Relaxed point defects in K8Bi7SbO24 (R3)

Each is one defect in a periodic cell, named by the atoms that it adds and removes. Nearby atoms may have rearranged, and its site needn't be the most stable one. Unless it was free, the lattice is the bulk crystal's, which may come from another functional.

One interstitial K atom (Bi28K33O96Sb4, charge +1), relaxed in r2SCAN:
161
Lattice="0 13.063 6.091 11.3129 -6.5315 6.091 11.3129 6.5315 -6.091" pbc="T T T"
O 10.735 8.216 -4.259
O 10.148 5.201 -4.246
O 13.053 6.207 -4.233
Bi 11.3 6.542 -3.1
Bi 11.278 9.822 -2.957
Bi 8.475 4.894 -2.94
Bi 14.155 4.924 -2.926
O 9.063 3.211 -1.794
O 14.689 3.233 -1.781
O 6.744 5.287 -1.799
O 12.428 5.289 -1.768
O 9.643 6.219 -1.788
O 15.339 6.302 -1.807
O 11.805 8.149 -1.783
O 9.535 10.16 -1.806
O 12.511 11.108 -1.806
K 16.974 3.232 -0.452
K 5.656 3.265 -0.533
K 14.004 8.139 -0.47
K 8.469 8.166 -0.467
K 11.28 13.075 -0.453
K 11.333 3.266 -0.448
K 16.968 9.802 0.005
K 8.507 1.614 0.449
K 2.802 1.622 0.451
K 14.123 1.623 0.485
K 19.807 1.638 0.47
K 16.919 6.405 0.495
K 11.282 6.519 0.503
K 5.659 6.559 0.451
K 8.485 11.419 0.47
K 14.054 11.537 0.492
K 11.314 16.347 0.485
O 4.495 -1.303 1.84
O 10.142 -1.343 1.832
O 15.804 -1.299 1.838
O 7.398 -0.364 1.815
O 13.047 -0.344 1.845
O 18.699 -0.328 1.834
O 5.087 1.731 1.783
O 7.269 3.537 1.784
O 1.641 3.572 1.812
O 4.612 4.522 1.781
O 10.193 4.544 1.84
O 21.473 4.559 1.817
O 13.597 6.549 1.836
O 2.283 6.556 1.838
O 7.928 6.59 1.812
O 19.184 6.602 1.835
O 10.18 8.516 1.816
O 7.404 9.456 1.832
O 13.096 9.477 1.836
O 5.087 11.472 1.844
O 7.335 13.363 1.833
O 15.843 14.339 1.836
O 7.944 16.354 1.837
O 10.721 1.669 1.859
O 16.347 1.772 1.898
O 18.537 3.5 1.88
O 12.962 3.553 1.85
O 15.94 4.508 1.9
O 15.873 8.434 1.937
O 4.506 8.452 1.858
O 18.694 9.528 1.936
O 16.335 11.425 1.939
O 10.733 11.588 1.879
O 12.903 13.333 1.899
O 10.33 14.348 1.897
O 13.566 16.388 1.85
Sb 5.655 3.265 2.926
Bi 2.86 4.855 2.95
Bi 5.677 0.049 2.953
Bi 11.31 -0.017 2.991
Bi 16.965 0.059 2.978
Bi 8.429 4.893 2.951
Bi 14.161 4.854 2.996
Bi 19.721 4.881 2.965
Bi 5.671 9.804 2.99
Bi 11.335 9.871 2.965
Bi 8.538 14.67 2.978
Bi 14.092 14.698 2.996
Bi 8.48 -1.676 3.135
Sb 16.95 3.26 3.125
Bi 8.523 8.183 3.134
Sb 11.317 13.081 3.124
Bi 14.149 -1.639 3.151
Bi 11.281 3.265 3.164
Bi 2.844 8.139 3.163
Bi 14.133 8.139 3.162
Bi 19.821 8.17 3.161
Bi 16.968 9.795 3.188
Bi 5.657 13.074 3.151
Bi 16.952 13.079 3.162
O 6.319 1.754 4.102
O 4.012 3.445 4.098
O 6.631 4.601 4.097
O 17.547 1.708 4.224
O 15.31 3.539 4.236
O 18.009 4.564 4.209
O 11.916 11.512 4.21
O 9.674 13.339 4.222
O 12.378 14.362 4.236
O 9.056 -3.354 4.286
O 14.674 -3.335 4.293
O 12.418 -1.29 4.303
O 6.751 -1.249 4.287
O 9.666 -0.384 4.309
O 15.312 -0.287 4.297
O 11.829 1.588 4.323
O 9.494 3.601 4.283
O 12.478 4.573 4.31
O 3.446 6.423 4.281
O 9.018 6.472 4.286
O 14.694 6.458 4.312
O 20.337 6.464 4.282
O 1.111 8.519 4.308
O 12.397 8.546 4.282
O 6.811 8.565 4.309
O 4.022 9.451 4.323
O 9.688 9.522 4.285
O 20.996 9.497 4.311
O 6.219 11.4 4.304
O 3.905 13.405 4.297
O 15.215 13.434 4.311
O 6.863 14.376 4.292
O 18.17 14.38 4.282
O 18.121 8.506 4.394
O 15.276 9.441 4.396
O 17.509 11.438 4.394
K 11.318 -3.279 5.623
K 8.572 1.525 5.619
K 14.129 1.65 5.642
K 11.338 6.553 5.639
K 5.704 6.664 5.619
K 2.818 11.413 5.643
K 8.492 11.441 5.625
K 16.97 6.502 5.662
K 14.114 11.441 5.662
K 19.822 11.447 5.662
K 11.339 -0.019 6.595
K 8.621 4.916 6.585
K 14.157 4.889 6.576
K 5.659 9.83 6.594
K 11.302 9.802 6.562
K 16.97 9.796 6.663
O 10.153 1.972 7.925
O 13.066 2.919 7.941
O 7.316 6.778 7.927
O 15.848 7.805 7.93
O 7.94 9.785 7.908
O 13.56 9.826 7.925
O 10.753 5.02 7.99
O 12.917 6.741 7.988
O 10.325 7.771 7.971
Bi 11.34 3.306 9.086
Bi 8.536 8.107 9.056
Bi 14.091 8.131 9.07
Sb 11.326 6.519 9.216
O 11.904 4.958 10.327
O 9.667 6.784 10.3
O 12.37 7.812 10.314

One K vacancy (Bi28K31O96Sb4, charge -1), loosely relaxed in r2SCAN:
159
Lattice="0 13.063 6.091 11.3129 -6.5315 6.091 11.3129 6.5315 -6.091" pbc="T T T"
O 10.149 5.215 -4.27
O 13.051 6.158 -4.312
O 10.736 8.214 -4.264
Bi 11.344 6.538 -3.129
Bi 14.157 4.847 -3.021
Bi 8.493 4.916 -2.957
Bi 11.324 9.811 -2.957
O 14.683 3.16 -1.852
O 12.421 5.201 -1.858
O 15.339 6.127 -1.855
O 9.087 3.227 -1.818
O 6.76 5.288 -1.809
O 9.672 6.252 -1.816
O 11.996 8.129 -1.846
O 9.583 10.118 -1.795
O 12.491 11.168 -1.841
K 11.372 3.245 -0.463
K 5.65 3.271 -0.483
K 8.448 8.147 -0.462
K 11.309 13.078 -0.452
K 16.913 3.65 -0.388
K 14.468 8.049 -0.414
K 2.784 1.618 0.428
K 14.189 1.616 0.438
K 8.528 1.654 0.436
K 19.767 1.67 0.435
K 11.35 6.56 0.449
K 14.154 11.38 0.426
K 5.646 6.563 0.454
K 8.465 11.393 0.464
K 11.285 16.354 0.458
O 4.501 -1.313 1.757
O 10.16 -1.298 1.774
O 15.821 -1.304 1.821
O 7.372 -0.308 1.75
O 13.076 -0.35 1.806
O 18.702 -0.314 1.822
O 10.773 1.69 1.799
O 5 1.777 1.822
O 7.229 3.475 1.837
O 1.664 3.587 1.788
O 13.013 3.563 1.835
O 21.498 4.55 1.835
O 4.637 4.564 1.829
O 10.203 4.552 1.825
O 7.902 6.533 1.816
O 2.247 6.589 1.803
O 4.47 8.478 1.814
O 10.144 8.473 1.822
O 7.393 9.42 1.823
O 13.034 9.457 1.823
O 5.108 11.475 1.812
O 16.401 11.47 1.834
O 7.345 13.376 1.807
O 15.851 14.323 1.799
O 13.566 16.31 1.77
O 7.946 16.37 1.819
O 16.347 1.788 1.913
O 18.575 3.44 1.949
O 19.187 6.544 1.875
O 13.539 6.555 1.88
O 15.814 8.443 1.869
O 18.727 9.481 1.88
O 10.675 11.558 1.888
O 12.903 13.231 1.872
O 10.337 14.34 1.877
O 16.004 4.571 1.953
Bi 11.339 0.014 2.947
Bi 5.64 0.063 2.922
Bi 2.851 4.904 2.933
Bi 14.093 14.623 2.941
Bi 16.966 0.064 2.972
Sb 5.61 3.279 3.041
Bi 8.427 4.827 2.955
Bi 14.202 4.883 2.991
Bi 19.743 4.86 2.995
Bi 5.659 9.79 2.965
Bi 11.302 9.837 2.966
Bi 16.967 9.791 2.991
Bi 8.544 14.686 2.957
Bi 8.49 -1.597 3.068
Bi 14.155 -1.648 3.123
Bi 11.319 3.271 3.137
Bi 8.487 8.121 3.136
Bi 2.801 8.182 3.126
Sb 11.305 13.047 3.101
Bi 5.667 13.074 3.121
Bi 16.973 13.077 3.134
Sb 16.962 3.272 3.153
Bi 19.79 8.14 3.16
Bi 14.139 8.162 3.152
O 9.073 -3.274 4.237
O 6.814 -1.158 4.233
O 9.666 -0.273 4.235
O 6.138 1.733 4.15
O 17.524 1.69 4.248
O 3.976 3.572 4.164
O 6.68 4.551 4.158
O 11.861 11.488 4.219
O 9.664 13.35 4.202
O 12.375 14.328 4.196
O 18.121 14.471 4.249
O 14.687 -3.344 4.265
O 12.409 -1.305 4.258
O 15.315 -0.312 4.289
O 11.936 1.591 4.254
O 9.515 3.508 4.25
O 15.321 3.554 4.263
O 18.053 4.514 4.274
O 12.496 4.582 4.294
O 9.022 6.423 4.279
O 3.402 6.499 4.261
O 14.691 6.486 4.327
O 20.337 6.455 4.322
O 6.738 8.477 4.271
O 18.068 8.521 4.323
O 1.082 8.567 4.289
O 12.397 8.553 4.294
O 3.986 9.512 4.267
O 9.644 9.475 4.283
O 15.298 9.505 4.309
O 20.961 9.497 4.305
O 6.244 11.39 4.263
O 17.55 11.409 4.288
O 3.909 13.392 4.266
O 15.2 13.357 4.257
O 6.858 14.394 4.265
K 11.307 -3.265 5.624
K 14.154 1.652 5.63
K 5.669 6.482 5.629
K 11.31 6.539 5.639
K 16.989 6.509 5.608
K 2.785 11.42 5.6
K 14.091 11.412 5.625
K 8.499 11.457 5.598
K 19.81 11.468 5.625
K 8.14 1.39 5.69
K 11.263 0.035 6.54
K 8.486 4.814 6.524
K 5.658 9.778 6.543
K 11.292 9.811 6.542
K 14.166 4.904 6.553
K 16.975 9.8 6.566
O 10.133 1.965 7.927
O 13.019 2.964 7.915
O 7.351 6.821 7.912
O 15.848 7.806 7.903
O 7.948 9.839 7.866
O 13.562 9.816 7.897
O 10.669 5.056 7.985
O 12.897 6.732 7.98
O 10.326 7.827 7.978
Bi 14.089 8.122 9.047
Bi 8.519 8.172 9.046
Bi 11.28 3.331 9.065
Sb 11.289 6.546 9.205
O 11.853 4.983 10.313
O 9.647 6.847 10.306
O 12.37 7.824 10.299
